Relaxed surfaces of TaW3B4 (Pm)

Miller indices refer to the conventional cell with roughly a = 6.0 Å, b = 3.1 Å, c = 4.6 Å, beta = 90.3°. A slab's termination, or an adsorbate's site, needn't be the most stable one. Unless it was free, the lattice is the bulk crystal's, which may come from another functional.

A (210) slab with H added as an adsorbate (B32HTa8W24), relaxed in r2SCAN with the first 32 atoms held:
65
Lattice="-9.1184 0 0 -4.5293 -8.6155 0 0 0 22.1749" pbc="T T F"
B -10.82 -8.425 6.199
B -6.261 -8.425 6.199
B -9.677 -4.106 6.237
B -5.118 -4.106 6.237
W -9.699 -1.83 6.543
W -5.14 -1.83 6.543
B -7.364 -1.219 6.489
B -2.804 -1.219 6.489
W -10.815 -6.102 6.574
W -6.256 -6.102 6.574
B -8.595 -5.488 6.555
B -4.036 -5.488 6.555
Ta -13.093 -7.844 6.812
Ta -8.534 -7.844 6.812
W -7.404 -3.533 6.864
W -2.844 -3.533 6.864
B -9.577 -6.391 8.38
B -5.018 -6.391 8.38
B -6.351 -2.109 8.352
B -1.792 -2.109 8.352
W -10.836 -8.41 8.519
W -6.277 -8.41 8.519
W -9.636 -4.079 8.543
W -5.077 -4.079 8.543
W -11.926 -5.815 8.977
W -7.367 -5.815 8.977
Ta -8.572 -1.505 8.98
Ta -4.013 -1.505 8.98
B -7.278 -3.511 9.133
B -2.719 -3.511 9.133
B -13.197 -7.783 9.17
B -8.638 -7.783 9.17
B -10.906 -4.373 10.526
B -6.348 -4.377 10.52
B -5.078 -0.041 10.539
B -0.519 -0.039 10.535
W -9.687 -6.353 10.713
W -5.12 -6.355 10.726
W -6.273 -2.036 10.692
W -1.717 -2.04 10.686
W -11.93 -8.059 11.065
W -7.376 -8.071 11.073
Ta -8.588 -3.76 11.094
Ta -4.028 -3.761 11.118
B -11.87 -5.776 11.3
B -7.324 -5.784 11.276
B -8.637 -1.412 11.264
B -4.099 -1.428 11.29
W -6.34 -4.323 12.75
W -10.81 -4.308 12.765
W -5.155 -0.011 12.778
W -0.583 -0.027 12.775
B -10.918 -6.668 12.994
B -6.348 -6.68 13.017
B -5.106 -2.319 13.051
W -7.445 -1.715 13.078
W -2.858 -1.711 13.077
Ta -8.572 -6.031 13.198
Ta -4.024 -6.018 13.222
B -9.674 -2.333 13.162
B -11.959 -8.072 13.406
B -7.399 -8.084 13.404
B -8.571 -3.689 13.455
B -3.983 -3.689 13.503
H -4.222 -4.456 14.514

A (210) slab with H added as an adsorbate (B32HTa8W24), relaxed in r2SCAN with the first 32 atoms held:
65
Lattice="-9.1184 0 0 -4.5293 -8.6155 0 0 0 22.1749" pbc="T T F"
B -11.938 -8.058 6.235
B -7.379 -8.058 6.235
B -8.548 -3.668 6.199
B -3.989 -3.668 6.199
Ta -8.55 -6.005 6.471
Ta -3.991 -6.005 6.471
B -10.886 -6.653 6.632
B -6.327 -6.653 6.632
B -9.649 -2.311 6.564
B -5.09 -2.311 6.564
W -7.418 -1.701 6.577
W -2.859 -1.701 6.577
W -9.667 -8.61 6.881
W -5.108 -8.61 6.881
W -10.829 -4.294 6.891
W -6.269 -4.294 6.891
B -11.837 -5.745 8.39
B -7.278 -5.745 8.39
B -8.667 -1.402 8.352
B -4.108 -1.402 8.352
W -11.926 -8.049 8.545
W -7.367 -8.049 8.545
Ta -8.572 -3.739 8.543
Ta -4.013 -3.739 8.543
W -9.636 -6.313 8.979
W -5.077 -6.313 8.979
W -6.307 -2.029 9.003
W -1.748 -2.029 9.003
B -5.048 -0.01 9.143
B -0.489 -0.01 9.143
B -10.91 -4.343 9.17
B -6.351 -4.343 9.17
B -8.603 -7.751 10.541
B -13.157 -7.75 10.542
B -7.31 -3.474 10.57
B -2.75 -3.473 10.567
W -11.944 -5.776 10.717
W -7.392 -5.78 10.717
Ta -8.539 -1.468 10.725
Ta -3.981 -1.47 10.725
W -10.834 -8.368 11.096
W -6.269 -8.365 11.074
W -9.635 -4.076 11.074
W -5.079 -4.081 11.074
B -9.578 -6.379 11.269
B -5.014 -6.38 11.263
B -6.322 -2.078 11.29
B -1.758 -2.083 11.274
W -7.399 -3.514 12.803
W -2.838 -3.498 12.8
Ta -13.105 -7.818 12.856
Ta -8.507 -7.817 12.855
W -10.812 -6.069 13.096
W -6.25 -6.083 13.075
B -8.587 -5.461 13.121
B -4.039 -5.451 13.069
W -9.71 -1.806 13.107
W -5.124 -1.816 13.118
B -7.359 -1.214 13.133
B -2.81 -1.194 13.226
B -9.674 -4.09 13.408
B -5.12 -4.082 13.399
B -10.784 -8.434 13.458
B -6.257 -8.403 13.453
H -11.423 -7.509 14.259

A (210) slab with H added as an adsorbate (B32HTa8W24), relaxed in r2SCAN with the first 32 atoms held:
65
Lattice="-9.1184 0 0 -4.5293 -8.6155 0 0 0 22.1749" pbc="T T F"
B -11.938 -8.058 6.235
B -7.379 -8.058 6.235
B -8.548 -3.668 6.199
B -3.989 -3.668 6.199
Ta -8.55 -6.005 6.471
Ta -3.991 -6.005 6.471
B -10.886 -6.653 6.632
B -6.327 -6.653 6.632
B -9.649 -2.311 6.564
B -5.09 -2.311 6.564
W -7.418 -1.701 6.577
W -2.859 -1.701 6.577
W -9.667 -8.61 6.881
W -5.108 -8.61 6.881
W -10.829 -4.294 6.891
W -6.269 -4.294 6.891
B -11.837 -5.745 8.39
B -7.278 -5.745 8.39
B -8.667 -1.402 8.352
B -4.108 -1.402 8.352
W -11.926 -8.049 8.545
W -7.367 -8.049 8.545
Ta -8.572 -3.739 8.543
Ta -4.013 -3.739 8.543
W -9.636 -6.313 8.979
W -5.077 -6.313 8.979
W -6.307 -2.029 9.003
W -1.748 -2.029 9.003
B -5.048 -0.01 9.143
B -0.489 -0.01 9.143
B -10.91 -4.343 9.17
B -6.351 -4.343 9.17
B -13.16 -7.752 10.542
B -8.602 -7.748 10.541
B -7.314 -3.478 10.569
B -2.755 -3.477 10.57
W -11.954 -5.78 10.699
W -7.395 -5.777 10.72
Ta -8.538 -1.467 10.729
Ta -3.983 -1.468 10.729
W -10.827 -8.354 11.081
W -6.27 -8.363 11.076
W -9.639 -4.089 11.094
W -5.077 -4.08 11.077
B -9.587 -6.378 11.263
B -5.013 -6.381 11.264
B -6.321 -2.084 11.28
B -1.766 -2.085 11.277
W -7.398 -3.499 12.808
W -2.834 -3.497 12.803
Ta -13.086 -7.802 12.872
Ta -8.534 -7.802 12.865
W -6.25 -6.074 13.078
B -4.02 -5.456 13.119
W -9.703 -1.806 13.11
W -5.144 -1.803 13.112
W -10.811 -6.074 13.181
B -8.586 -5.449 13.174
B -7.367 -1.186 13.179
B -2.812 -1.186 13.198
B -10.812 -8.419 13.438
B -6.255 -8.396 13.44
B -9.664 -4.067 13.433
B -5.111 -4.082 13.402
H -11.063 -6.035 14.901

A (210) slab with NH2 added as an adsorbate (B32H2NTa8W24), relaxed in r2SCAN with the first 32 atoms held:
67
Lattice="-9.1184 0 0 -4.5293 -8.6155 0 0 0 22.1749" pbc="T T F"
B -10.82 -8.425 6.199
B -6.261 -8.425 6.199
B -9.677 -4.106 6.237
B -5.118 -4.106 6.237
W -9.699 -1.83 6.543
W -5.14 -1.83 6.543
B -7.364 -1.219 6.489
B -2.804 -1.219 6.489
W -10.815 -6.102 6.574
W -6.256 -6.102 6.574
B -8.595 -5.488 6.555
B -4.036 -5.488 6.555
Ta -13.093 -7.844 6.812
Ta -8.534 -7.844 6.812
W -7.404 -3.533 6.864
W -2.844 -3.533 6.864
B -9.577 -6.391 8.38
B -5.018 -6.391 8.38
B -6.351 -2.109 8.352
B -1.792 -2.109 8.352
W -10.836 -8.41 8.519
W -6.277 -8.41 8.519
W -9.636 -4.079 8.543
W -5.077 -4.079 8.543
W -11.926 -5.815 8.977
W -7.367 -5.815 8.977
Ta -8.572 -1.505 8.98
Ta -4.013 -1.505 8.98
B -7.278 -3.511 9.133
B -2.719 -3.511 9.133
B -13.197 -7.783 9.17
B -8.638 -7.783 9.17
B -10.906 -4.373 10.52
B -6.348 -4.373 10.511
B -5.074 -0.038 10.537
B -0.518 -0.035 10.535
W -9.689 -6.354 10.707
W -5.129 -6.351 10.722
W -6.268 -2.029 10.689
W -1.718 -2.036 10.687
W -11.927 -8.057 11.068
W -7.374 -8.067 11.07
Ta -8.586 -3.758 11.09
Ta -4.026 -3.772 11.147
B -11.868 -5.779 11.312
B -7.332 -5.789 11.268
B -8.634 -1.411 11.264
B -4.096 -1.439 11.294
W -6.352 -4.319 12.73
W -10.797 -4.302 12.751
W -5.145 -0.009 12.775
W -0.574 -0.014 12.776
B -10.912 -6.664 13.002
B -6.34 -6.668 13.026
B -5.109 -2.315 13.05
W -7.442 -1.713 13.076
W -2.849 -1.708 13.08
Ta -8.568 -6.025 13.196
B -9.675 -2.325 13.156
Ta -4.016 -6.028 13.262
B -11.951 -8.069 13.414
B -7.393 -8.08 13.402
B -8.565 -3.683 13.451
B -3.985 -3.65 13.617
N -4.127 -4.514 14.905
H -4.992 -4.41 15.426
H -3.341 -4.438 15.542

A (210) slab with NH2 added as an adsorbate (B32H2NTa8W24), relaxed in r2SCAN with the first 32 atoms held:
67
Lattice="-9.1184 0 0 -4.5293 -8.6155 0 0 0 22.1749" pbc="T T F"
B -10.82 -8.425 6.199
B -6.261 -8.425 6.199
B -9.677 -4.106 6.237
B -5.118 -4.106 6.237
W -9.699 -1.83 6.543
W -5.14 -1.83 6.543
B -7.364 -1.219 6.489
B -2.804 -1.219 6.489
W -10.815 -6.102 6.574
W -6.256 -6.102 6.574
B -8.595 -5.488 6.555
B -4.036 -5.488 6.555
Ta -13.093 -7.844 6.812
Ta -8.534 -7.844 6.812
W -7.404 -3.533 6.864
W -2.844 -3.533 6.864
B -9.577 -6.391 8.38
B -5.018 -6.391 8.38
B -6.351 -2.109 8.352
B -1.792 -2.109 8.352
W -10.836 -8.41 8.519
W -6.277 -8.41 8.519
W -9.636 -4.079 8.543
W -5.077 -4.079 8.543
W -11.926 -5.815 8.977
W -7.367 -5.815 8.977
Ta -8.572 -1.505 8.98
Ta -4.013 -1.505 8.98
B -7.278 -3.511 9.133
B -2.719 -3.511 9.133
B -13.197 -7.783 9.17
B -8.638 -7.783 9.17
B -10.908 -4.37 10.521
B -6.35 -4.377 10.537
B -5.089 -0.034 10.544
B -0.519 -0.041 10.529
W -9.679 -6.353 10.718
W -5.131 -6.353 10.715
W -6.269 -2.035 10.704
W -1.716 -2.043 10.693
W -11.927 -8.064 11.048
W -7.387 -8.069 11.066
Ta -8.588 -3.769 11.095
Ta -4.033 -3.755 11.094
B -11.86 -5.779 11.299
B -7.332 -5.785 11.323
B -8.638 -1.423 11.268
B -4.135 -1.406 11.319
B -10.991 -6.641 12.806
W -10.842 -4.3 12.773
W -6.289 -4.309 12.793
W -0.559 -0.024 12.757
W -9.714 -8.592 12.856
B -6.352 -6.665 13
B -9.651 -2.334 13.102
B -5.094 -2.311 13.13
W -7.427 -1.72 13.088
W -2.836 -1.723 13.066
Ta -4.032 -6.011 13.197
B -7.247 -8.123 13.339
Ta -8.603 -6.076 13.322
B -11.977 -8.064 13.359
B -8.55 -3.702 13.46
B -3.998 -3.685 13.462
N -9.338 -7.48 14.794
H -10.2 -7.264 15.286
H -8.699 -7.955 15.418

A (210) slab with NH2 added as an adsorbate (B32H2NTa8W24), relaxed in r2SCAN with the first 32 atoms held:
67
Lattice="-9.1184 0 0 -4.5293 -8.6155 0 0 0 22.1749" pbc="T T F"
B -11.938 -8.058 6.235
B -7.379 -8.058 6.235
B -8.548 -3.668 6.199
B -3.989 -3.668 6.199
Ta -8.55 -6.005 6.471
Ta -3.991 -6.005 6.471
B -10.886 -6.653 6.632
B -6.327 -6.653 6.632
B -9.649 -2.311 6.564
B -5.09 -2.311 6.564
W -7.418 -1.701 6.577
W -2.859 -1.701 6.577
W -9.667 -8.61 6.881
W -5.108 -8.61 6.881
W -10.829 -4.294 6.891
W -6.269 -4.294 6.891
B -11.837 -5.745 8.39
B -7.278 -5.745 8.39
B -8.667 -1.402 8.352
B -4.108 -1.402 8.352
W -11.926 -8.049 8.545
W -7.367 -8.049 8.545
Ta -8.572 -3.739 8.543
Ta -4.013 -3.739 8.543
W -9.636 -6.313 8.979
W -5.077 -6.313 8.979
W -6.307 -2.029 9.003
W -1.748 -2.029 9.003
B -5.048 -0.01 9.143
B -0.489 -0.01 9.143
B -10.91 -4.343 9.17
B -6.351 -4.343 9.17
B -13.156 -7.756 10.538
B -8.605 -7.75 10.533
B -7.308 -3.479 10.561
B -2.745 -3.481 10.56
W -11.942 -5.784 10.692
W -7.404 -5.775 10.723
Ta -8.539 -1.469 10.727
Ta -3.989 -1.47 10.725
W -6.27 -8.358 11.082
W -10.827 -8.335 11.094
W -9.639 -4.094 11.094
W -5.07 -4.083 11.071
B -9.599 -6.367 11.288
B -4.991 -6.378 11.277
B -6.311 -2.088 11.273
B -1.769 -2.08 11.279
W -7.389 -3.494 12.792
W -2.836 -3.497 12.784
Ta -13.075 -7.835 12.864
Ta -8.542 -7.832 12.856
B -4.059 -5.466 12.934
B -8.611 -5.457 13.003
W -6.258 -6.092 13.068
W -9.689 -1.808 13.11
W -5.142 -1.816 13.113
B -7.38 -1.221 13.23
B -2.803 -1.202 13.186
W -10.806 -6.085 13.326
B -10.821 -8.462 13.447
B -6.254 -8.401 13.446
B -9.658 -4.051 13.412
B -5.11 -4.098 13.391
N -10.935 -6.012 15.291
H -10.657 -5.217 15.849
H -11.27 -6.762 15.878
